Relaxed surfaces of HfBeGe (P-6m2)

Miller indices refer to the conventional cell with roughly a = 3.7 Å, c = 3.6 Å. A slab's termination, or an adsorbate's site, needn't be the most stable one. Unless it was free, the lattice is the bulk crystal's, which may come from another functional.

A (10-11) slab (7 Be, 7 Ge and 7 Hf atoms), relaxed in PBEsol with the first 9 atoms held:
21
Lattice="3.7385 0 0 1.8693 4.8189 0 0 0 30.1877" pbc="T T F"
Be 3.739 1.065 12.296
Hf 1.869 3.112 12.696
Ge 1.869 0.34 13.095
Be 3.739 3.709 14.694
Hf 3.739 0.937 15.094
Ge 1.869 2.984 15.494
Be 1.869 1.534 17.092
Hf 3.739 3.581 17.492
Ge 3.739 0.809 17.892
Be 1.869 0.858 7.554
Ge 1.869 4.627 7.997
Hf 3.739 2.586 8.055
Be 1.869 3.302 9.867
Hf 1.869 0.487 10.269
Ge 3.739 2.533 10.716
Be 1.869 4.171 19.482
Hf 1.869 1.391 19.914
Ge 3.739 3.436 20.308
Be 3.739 2.061 22.02
Hf 1.869 4.197 22.162
Ge 1.869 1.293 22.842

A (11-22) slab (20 Be, 20 Ge and 20 Hf atoms), relaxed in PBEsol:
60
Lattice="5.1688 0 0 0 12.9506 0 0 0 27.9081" pbc="T T F"
Ge 3.927 8.641 7.341
Be 4.109 10.809 7.573
Hf 1.229 9.703 7.711
Ge 2.607 5.346 8.63
Ge 2.523 11.944 8.561
Be 2.548 7.538 8.679
Be 2.822 1.138 8.882
Hf 5.081 6.604 8.881
Hf 5.108 12.811 8.92
Ge 1.145 2.175 9.797
Be 1.253 4.348 9.999
Hf 3.742 3.254 10.12
Ge 1.271 8.628 10.132
Hf 3.849 9.727 10.087
Be 1.294 10.813 10.125
Be 5.092 1.091 11.335
Ge 5.057 5.374 11.339
Hf 2.483 6.458 11.362
Be 5.061 7.542 11.397
Ge 5.053 11.862 11.411
Hf 2.47 12.945 11.36
Ge 3.704 2.145 12.647
Hf 1.131 3.21 12.62
Be 3.707 4.304 12.653
Ge 3.691 8.621 12.662
Hf 1.103 9.708 12.694
Be 3.689 10.78 12.676
Be 2.345 1.089 13.954
Ge 2.345 5.368 13.954
Hf 4.93 6.464 13.954
Be 2.345 7.528 13.954
Ge 2.345 11.881 13.954
Hf 4.93 12.949 13.954
Ge 0.999 8.621 15.246
Hf 3.587 9.708 15.214
Be 1.001 10.78 15.232
Ge 0.986 2.145 15.262
Hf 3.559 3.21 15.288
Be 0.983 4.304 15.255
Hf 2.207 6.458 16.546
Be 4.798 7.542 16.511
Ge 4.806 11.862 16.497
Hf 2.22 12.945 16.548
Be 4.767 1.091 16.573
Ge 4.802 5.374 16.569
Hf 0.949 3.254 17.788
Ge 3.42 8.628 17.776
Hf 0.841 9.727 17.821
Be 3.396 10.813 17.783
Be 3.437 4.348 17.909
Ge 3.546 2.175 18.111
Be 1.868 1.138 19.026
Hf 4.778 6.604 19.027
Hf 4.751 12.811 18.988
Be 2.143 7.538 19.229
Ge 2.083 5.346 19.278
Ge 2.167 11.944 19.347
Hf 3.461 9.703 20.197
Be 0.581 10.809 20.335
Ge 0.763 8.641 20.567

A (11-20) slab (8 Be, 8 Ge and 8 Hf atoms), relaxed in PBEsol:
24
Lattice="3.5693 0 0 0 6.4753 0 0 0 28.0848" pbc="T T F"
Ge 1.785 2.125 7.315
Be 1.785 4.391 7.393
Hf 0 0.056 7.663
Be 1.785 1.103 9.324
Hf 0 3.205 9.295
Ge 1.785 5.379 9.362
Ge 1.785 2.15 11.214
Be 1.785 4.308 11.231
Hf 0 6.463 11.24
Be 1.785 1.069 13.097
Hf 0 3.222 13.104
Ge 1.785 5.38 13.112
Ge 1.785 2.143 14.973
Be 1.785 4.306 14.987
Hf 0 6.46 14.981
Hf 0 3.226 16.845
Be 1.785 1.07 16.853
Ge 1.785 5.387 16.87
Ge 1.785 2.141 18.722
Be 1.785 4.34 18.76
Hf 0 6.443 18.79
Hf 0 3.294 20.421
Be 1.785 1.153 20.692
Ge 1.785 5.362 20.769

A (11-21) slab (18 Be, 18 Ge and 18 Hf atoms), relaxed in PBEsol:
54
Lattice="6.4753 0 0 0 8.0583 0 0 0 29.9033" pbc="T T F"
Hf 0.05 0.031 7.795
Ge 5.384 2.444 8.136
Ge 2.166 6.488 8.19
Be 1.077 2.247 8.347
Be 4.39 6.347 8.315
Hf 3.228 0.868 9.192
Hf 0.031 4.939 9.204
Ge 2.166 3.359 9.838
Be 4.35 3.381 9.824
Be 1.107 7.285 10.009
Ge 5.373 7.331 10.027
Hf 6.47 1.733 10.83
Hf 3.216 5.773 10.802
Be 1.085 4.147 11.606
Ge 5.381 4.171 11.608
Ge 2.142 0.153 11.65
Be 4.302 0.171 11.656
Hf 3.219 2.604 12.421
Hf 6.463 6.624 12.49
Be 1.065 1.024 13.299
Ge 5.385 1.029 13.304
Ge 2.149 5.044 13.279
Be 4.313 5.044 13.278
Hf 6.462 3.474 14.129
Hf 3.227 7.498 14.126
Ge 2.146 1.897 14.944
Be 4.307 1.903 14.952
Be 1.069 5.902 14.951
Ge 5.384 5.908 14.96
Hf 6.465 0.307 15.777
Hf 3.225 4.331 15.775
Be 1.076 2.761 16.625
Ge 5.386 2.761 16.625
Ge 2.147 6.776 16.599
Be 4.303 6.781 16.605
Hf 3.225 1.181 17.414
Hf 6.456 5.201 17.483
Be 1.064 7.634 18.247
Ge 2.143 3.633 18.296
Be 4.323 3.658 18.297
Ge 5.379 7.651 18.253
Hf 6.454 2.032 19.101
Hf 3.232 6.072 19.073
Ge 2.136 0.474 19.877
Be 4.344 0.519 19.895
Be 1.113 4.424 20.079
Ge 5.404 4.446 20.065
Hf 3.268 2.866 20.699
Hf 6.466 6.937 20.712
Be 1.152 1.458 21.589
Be 4.314 5.558 21.556
Ge 5.404 1.317 21.713
Ge 2.146 5.361 21.767
Hf 3.288 7.774 22.108
